Orthorhombic Cs2SnF2Br2Cl2 from first principles

Cs2SnF2Br2Cl2 was built from Cs2GeF2Cl4 (I4/mmm; itself a constructed crystal) by replacing 50% of the Cl by Br in an ordered pattern, then replacing Ge by Sn.

How was it computed?
VASP relaxed the cell in HSE06, with PBE PAW potentials (F, Cl, Br, Sn_d, Cs_sv), a 520 eV cutoff, Gaussian smearing of 0.02 eV, 25% exact exchange screened at 0.2 1/Å, and energies, forces and stresses corrected to twice the k-points along each axis by r2SCAN's change. A copy was also relaxed with r2SCAN (VASP) and the machine-learned potential PET-MAD-S 1.6.

Computing times, on virtual CPUs of a shared Intel Xeon server
Method | k-points | One run
HSE06 (VASP) | 2×2×2 | 7.1 min on 2 CPUs
r2SCAN (VASP) | 5×5×5 | 3.3 min on 8 CPUs
TM (VASP) | 5×5×5 | 6.2 min on 4 CPUs
PET-MAD-S 1.6 | n/a | under 1 s on 1 CPU
One run is the wall time to compute the 9-atom cell from scratch, at fixed geometry with those k-points, plus any analysis of its bands, orbitals and charges, which differs between methods. Semilocal runs correct the energies, forces and stresses of HSE06 (VASP) for a coarse k-mesh, and a single run's time leaves them out.

A machine-learned potential finds that this structure, once disturbed, distorts and gains at least 14 meV per atom. The formation energy's elemental references include the Br2 molecule. The HSE06 k-mesh is coarse, which can put its gap about 0.05 eV off.

Where are the atoms?
The crystal is orthorhombic (Fmmm). Its primitive cell in fractional coordinates:
a, b, c = 7.587, 7.587, 7.384 Å; α, β, γ = 120.3°, 120.3°, 91.03°
F 0.1865 0.1865 0
F 0.8135 0.8135 0
Br 0.253 0.253 0.506
Br 0.747 0.747 0.494
Cl 0.2261 0.7739 0
Cl 0.7739 0.2261 0
Sn 0 0 0
Cs 0.75 0.25 0.5
Cs 0.25 0.75 0.5

What is known of its stability?
At 0 K, PET-MAD-S 1.6 finds it unstable, with imaginary vibration at the zone centre (down to 32i cm⁻¹).

What does the calculation predict?
Property | Method and value
Band gap (eV) | HSE06 gives 4.21, r2SCAN gives 3.22
Formation energy (eV/atom) | HSE06 gives −1.942, r2SCAN gives −2.087, PET-MAD-S 1.6 gives −2.092
Volume per atom (Å³) | HSE06 gives 32.77, r2SCAN gives 31.22, PET-MAD-S 1.6 gives 31.05
Harmonic-mean electron mass (m_e) | r2SCAN gives 0.622

In HSE06 the gap is direct; the valence edge is mainly Br p and Cl p.